Relaxed surfaces of GaNiMg2 (F-43m)

Miller indices refer to the conventional cell with roughly a = 6.2 Å. A slab's termination, or an adsorbate's site, needn't be the most stable one. Unless it was free, the lattice is the bulk crystal's, which may come from another functional.

A (111) slab (8 Ga, 16 Mg and 8 Ni atoms), relaxed in r2SCAN with the first 14 atoms held:
32
Lattice="4.4066 0 0 0 7.6324 0 0 0 28.7117" pbc="T T F"
Ni 0 0 11.657
Ni 2.203 3.816 11.657
Ga 0 2.544 12.557
Ga 2.203 6.36 12.557
Mg 2.203 1.272 13.456
Mg 0 5.088 13.456
Mg 0 0 14.356
Mg 2.203 3.816 14.356
Ni 0 2.544 15.255
Ni 2.203 6.36 15.255
Ga 2.203 1.272 16.155
Ga 0 5.088 16.155
Mg 0 0 17.054
Mg 2.203 3.816 17.054
Mg 0 2.381 7.104
Mg 2.203 6.382 7.757
Ni 0 4.852 8.216
Ni 2.203 1.366 8.255
Ga 2.203 3.777 8.536
Ga 0 0.029 8.773
Mg 0 2.588 9.9
Mg 2.203 0.671 10.582
Mg 0 5.383 10.593
Mg 2.203 6.348 18.034
Mg 0 2.573 18.456
Ni 2.203 1.205 18.614
Ni 0 5.203 18.89
Ga 2.203 3.914 19.672
Ga 0 0.051 19.769
Mg 2.203 6.329 20.885
Mg 2.203 1.635 21.154
Mg 0 4.027 21.297

A (111) slab (4 Ga, 8 Mg and 4 Ni atoms), relaxed in r2SCAN with the first 6 atoms held:
16
Lattice="4.4066 0 0 -2.2033 3.8162 0 0 0 27.8123" pbc="T T F"
Ni 0 0 11.657
Ga 0 2.544 12.557
Mg 2.203 1.272 13.456
Mg 0 0 14.356
Ni 0 2.544 15.255
Ga 2.203 1.272 16.155
Mg 0 2.544 6.992
Ni 2.203 1.272 8.235
Ga 0 0 8.366
Mg 0 2.544 9.694
Mg 2.203 1.272 10.791
Mg 0 0 17.013
Mg 0 2.544 18.078
Ni 2.203 1.272 19.248
Ga 0 0 19.701
Mg 0 2.544 20.778

A (210) slab (16 Ga, 32 Mg and 16 Ni atoms), relaxed in r2SCAN with the first 20 atoms held:
64
Lattice="7.6324 0 0 -2.5441 11.3777 0 0 0 25.4678" pbc="T T F"
Mg 2.544 2.276 11.34
Ga 3.816 5.12 11.34
Mg 5.088 7.964 11.34
Ga -1.272 10.809 11.34
Ni 0 1.707 12.037
Mg 1.272 4.551 12.037
Ni 2.544 7.395 12.037
Mg 3.816 10.24 12.037
Ga 5.088 1.138 12.734
Mg 6.36 3.982 12.734
Ga 0 6.827 12.734
Mg 1.272 9.671 12.734
Mg 2.544 0.569 13.431
Ni 3.816 3.413 13.431
Mg 5.088 6.258 13.431
Ni -1.272 9.102 13.431
Mg 0 0 14.127
Ga 1.272 2.844 14.127
Mg 2.544 5.689 14.127
Ga 3.816 8.533 14.127
Mg 1.868 5.753 7.309
Mg -0.722 9.385 7.262
Mg 1.124 2.682 7.429
Ga 7.456 0.141 7.481
Mg 4.024 7.98 7.864
Mg 2.224 10.803 7.897
Ni 6.262 2.153 8.12
Ga 3.899 2.283 8.131
Ni 1.339 8.14 8.187
Mg 5.001 4.881 8.508
Ga -0.868 6.953 8.56
Mg 2.136 0.369 9.01
Ni 5.209 9.843 9.328
Ni 2.541 3.95 9.35
Ga 0.02 3.584 9.756
Mg 6.626 0.626 9.998
Mg 1.526 6.349 9.986
Ga 2.706 9.026 10.01
Mg 0.036 8.854 10.258
Mg 5.125 2.854 10.51
Ni -1.181 5.64 10.744
Ni 1.43 11.345 10.856
Ni 2.609 10.834 14.51
Ni -0.045 5.144 14.648
Mg 6.102 2.135 15.032
Mg 1.532 8.518 15.387
Ga 5.208 4.698 15.532
Mg -1.244 7.434 15.503
Ga -0.538 10.175 15.56
Mg 3.314 2.542 15.964
Ni 1.166 1.028 16.084
Ni 3.753 7.112 16.107
Mg 4.186 9.927 16.436
Ga 1.233 6.195 16.64
Mg 0.496 3.498 16.811
Mg 1.578 11.252 17.078
Ni 5.487 3.189 17.313
Ni -0.113 8.503 17.449
Ga 6.761 1.163 17.527
Mg 3.603 5.1 17.765
Ga 5.226 7.959 17.999
Mg -1.043 5.647 18.054
Mg 2.366 8.203 18.221
Mg -1.271 10.72 18.216

A (110) slab (7 Ga, 14 Mg and 7 Ni atoms), relaxed in r2SCAN with the first 12 atoms held:
28
Lattice="4.4066 0 0 0 6.2318 0 0 0 27.5397" pbc="T T F"
Ga 0 0 11.567
Ni 2.203 1.558 11.567
Mg 0 3.116 11.567
Mg 2.203 4.674 11.567
Mg 2.203 0 13.77
Mg 0 1.558 13.77
Ga 2.203 3.116 13.77
Ni 0 4.674 13.77
Ga 0 0 15.973
Ni 2.203 1.558 15.973
Mg 0 3.116 15.973
Mg 2.203 4.674 15.973
Mg 2.203 5.489 6.106
Ga 0 0.598 6.888
Mg 0 3.522 7.13
Ni 2.203 1.678 7.391
Ga 2.203 3.339 9.149
Mg 2.203 6.081 9.115
Mg 0 1.646 9.318
Ni 0 4.649 9.628
Ni 0 4.649 17.912
Mg 0 1.646 18.222
Ga 2.203 3.339 18.391
Mg 2.203 6.081 18.424
Ni 2.203 1.678 20.148
Mg 0 3.522 20.41
Ga 0 0.598 20.652
Mg 2.203 5.489 21.434

A (311) slab (14 Ga, 28 Mg and 14 Ni atoms), relaxed in r2SCAN with the first 22 atoms held:
56
Lattice="7.6324 0 0 2.5441 8.4379 0 0 0 27.4727" pbc="T T F"
Mg 7.632 2.301 11.388
Mg 8.904 6.52 11.388
Ga 5.088 3.068 11.857
Ga 6.36 7.287 11.857
Ni 2.544 3.835 12.327
Ni 3.816 8.054 12.327
Mg 6.36 0.384 12.797
Mg 7.632 4.602 12.797
Mg 3.816 1.151 13.267
Mg 5.088 5.37 13.267
Ga 1.272 1.918 13.736
Ga 2.544 6.137 13.736
Ni 6.36 2.685 14.206
Ni 7.632 6.904 14.206
Mg 3.816 3.452 14.676
Mg 5.088 7.671 14.676
Mg 0 0 15.146
Mg 1.272 4.219 15.146
Ga 5.088 0.767 15.615
Ga 6.36 4.986 15.615
Ni 2.544 1.534 16.085
Ni 3.816 5.753 16.085
Mg 2.701 3.918 7.246
Mg 7.617 5.157 7.225
Mg 8.724 8.437 7.449
Mg 4.163 7.928 7.792
Ga 3.743 1.313 8.192
Ga 5.008 5.273 8.203
Ni 2.123 6.244 8.646
Ni 1.333 2.08 8.71
Mg 6.242 2.744 8.811
Mg 6.953 7.087 9.231
Ga 8.525 4.33 9.744
Ga 7.487 0.089 9.892
Mg 3.501 3.552 9.865
Ni 5.159 0.876 10.568
Ni 6.258 4.874 10.597
Mg 4.043 6.271 10.571
Mg 2.529 0.987 10.653
Mg 9.042 6.554 16.776
Mg 7.827 2.165 17.028
Mg 6.339 7.105 17.144
Mg 5.164 3.221 17.17
Ga 2.524 3.811 17.448
Ga 3.864 7.999 17.416
Ni 7.664 4.641 17.663
Ni 6.005 0.469 17.898
Mg 3.449 1.204 18.673
Mg 2.989 5.893 19.273
Ni 3.929 3.531 19.381
Ga 7.717 7.184 19.412
Ni 5.112 7.413 19.356
Ga 6.085 2.352 19.543
Mg 5.987 5.062 19.737
Mg 1.182 3.398 19.804
Mg 0.256 0.334 19.853

A (331) slab (16 Ga, 32 Mg and 16 Ni atoms), relaxed in r2SCAN with the first 22 atoms held:
64
Lattice="8.8131 0 0 2.2033 9.6039 0 0 0 25.7574" pbc="T T F"
Ni 2.203 2.527 11.092
Ni 6.61 2.527 11.092
Ga 4.407 1.011 11.449
Ga 8.813 1.011 11.449
Mg 4.407 9.098 11.806
Mg 8.813 9.098 11.806
Mg 2.203 7.582 12.164
Mg 6.61 7.582 12.164
Ni 4.407 6.066 12.521
Ni 8.813 6.066 12.521
Ga 2.203 4.549 12.879
Ga 6.61 4.549 12.879
Mg 4.407 3.033 13.236
Mg 8.813 3.033 13.236
Mg 2.203 1.516 13.594
Mg 6.61 1.516 13.594
Ni 0 0 13.951
Ni 4.407 0 13.951
Ga 4.407 8.087 14.308
Ga 8.813 8.087 14.308
Mg 2.203 6.571 14.666
Mg 6.61 6.571 14.666
Mg 6.639 5.379 6.905
Mg 8.753 2.639 7.355
Ga 2.22 9.187 7.429
Mg 8.297 7.894 7.489
Mg 2.288 6.451 7.653
Mg 5.037 7.955 7.77
Ni 8.89 5.178 8.389
Ga 2.288 3.653 8.513
Ni 4.446 5.08 8.478
Mg 4.361 1.737 8.596
Ga 6.483 3.466 8.792
Mg 7.016 0.674 9.203
Mg 1.702 0.843 9.192
Mg 6.693 5.944 9.79
Ni 6.855 8.805 9.767
Ni 2.299 8.485 9.856
Ga 8.975 7.207 9.984
Ga 4.253 6.952 10.16
Mg 8.732 3.69 10.442
Mg 2.063 5.45 10.388
Mg 4.488 3.999 10.703
Ni 6.556 3.542 15.147
Ni 2.235 3.557 15.132
Mg 4.411 4.917 15.142
Mg 8.8 4.764 15.476
Ga 8.885 1.889 15.619
Ga 4.314 2.048 15.711
Mg 6.542 0.294 16.162
Mg 2.239 0.122 16.528
Ni 4.42 6.94 16.529
Ni 8.731 7.065 16.464
Ga 2.347 5.356 17.032
Ga 6.485 5.5 17.085
Mg 2.119 8.003 17.583
Ni 8.661 0.886 17.709
Mg 7.096 2.851 17.732
Mg 6.69 8.18 17.695
Ni 4.71 1.233 17.84
Mg 1.692 2.757 17.779
Mg 4.425 3.943 18.057
Mg 8.839 5.503 18.488
Ga 6.654 0.247 18.816

A (221) slab (20 Ga, 40 Mg and 20 Ni atoms), relaxed in r2SCAN with the first 28 atoms held:
80
Lattice="8.8131 0 0 0 13.2197 0 0 0 24.7063" pbc="T T F"
Ni 2.203 2.938 10.795
Ni 6.61 2.938 10.795
Mg 0 9.548 10.795
Mg 4.407 9.548 10.795
Ga 0 1.469 11.315
Ga 4.407 1.469 11.315
Mg 2.203 8.079 11.315
Mg 6.61 8.079 11.315
Mg 2.203 0 11.834
Mg 6.61 0 11.834
Ni 0 6.61 11.834
Ni 4.407 6.61 11.834
Ga 2.203 5.141 12.353
Ga 6.61 5.141 12.353
Mg 0 11.751 12.353
Mg 4.407 11.751 12.353
Mg 0 3.672 12.872
Mg 4.407 3.672 12.872
Ni 2.203 10.282 12.872
Ni 6.61 10.282 12.872
Mg 2.203 2.203 13.392
Mg 6.61 2.203 13.392
Ga 0 8.813 13.392
Ga 4.407 8.813 13.392
Ni 0 0.734 13.911
Ni 4.407 0.734 13.911
Mg 2.203 7.344 13.911
Mg 6.61 7.344 13.911
Mg 8.718 2.562 7.186
Mg 2.226 6.852 7.3
Ga 0.013 12.885 7.528
Mg 4.468 9.186 7.605
Mg 6.583 6.634 7.814
Mg 6.172 11.63 7.787
Mg 2.779 11.687 7.832
Mg 0.074 10.123 7.942
Ga 2.187 3.86 8.012
Ni 4.3 5.069 8.024
Ni 0.106 5.182 7.959
Ga 6.58 3.961 8.33
Mg 4.383 2.238 8.523
Ni 2.228 8.947 8.96
Ni 6.693 9.034 8.98
Mg 6.956 0.943 9.14
Mg 1.812 0.988 9.125
Ga 0.014 7.419 9.113
Ga 4.398 7.191 9.4
Mg 2.128 5.739 9.829
Ni 4.471 12.712 9.844
Ni 0.018 12.369 9.968
Mg 8.577 4.336 10.198
Mg 4.72 4.569 10.326
Ga 2.177 11.02 10.366
Ga 6.635 11.055 10.368
Ga 6.665 12.313 14.351
Ga 2.237 12.728 14.445
Ni 6.571 4.289 14.647
Ni 2.186 4.529 14.614
Mg 4.431 5.722 14.888
Mg 8.71 5.588 15.015
Mg 0.379 10.856 15.038
Mg 4.177 10.899 15.097
Ga 8.713 2.843 15.407
Ga 4.433 2.944 15.38
Ni 0.06 7.979 15.66
Ni 4.581 8.139 15.662
Mg 6.453 1.186 16.145
Mg 6.753 9.559 16.07
Ga 2.001 6.463 16.47
Mg 0.481 0.437 16.599
Mg 3.522 0.725 16.6
Ga 6.736 6.882 16.558
Ni 7.131 11.977 16.632
Ni 2.261 11.737 16.719
Mg 2.309 9.155 16.782
Mg 2.232 3.69 16.965
Mg 6.382 4.224 17.126
Ga 0.188 11.086 17.695
Mg 4.329 6.637 17.807
Mg 4.861 11.541 17.799
